Relaxed surfaces of Lu5La3Pd4 (Pm)

Miller indices refer to the conventional cell with roughly a = 7.1 Å, b = 4.8 Å, c = 8.8 Å, beta = 90.0°. A slab's termination, or an adsorbate's site, needn't be the most stable one. Unless it was free, the lattice is the bulk crystal's, which may come from another functional.

A (001) slab (6 La, 10 Lu and 8 Pd atoms), relaxed in r2SCAN with the first 10 atoms held:
24
Lattice="4.9596 0 0 0 7.2037 0 0 0 31.5479" pbc="T T F"
Lu 2.48 2.51 12.932
Pd 2.48 5.343 12.869
Lu 0 4.561 14.316
Pd 0 1.785 14.38
La 2.48 6.984 15.117
La 2.48 3.319 16.43
Pd 0 5.311 17.22
Lu 0 0.826 17.333
Pd 2.48 1.594 18.722
Lu 2.48 6.089 18.736
La 2.48 4.08 7.781
Lu 0 1.094 8.692
Pd 0 5.628 8.931
Pd 2.48 2.015 9.937
Lu 2.48 6.477 10.236
La 0 3.75 10.886
Lu 0 0.133 12.225
La 0 3.614 19.464
Lu 0 7.196 20.805
Lu 2.48 2.606 21.453
Pd 2.48 5.465 21.612
Pd 0 1.815 22.706
Lu 0 4.528 22.956
La 2.48 0.195 23.776
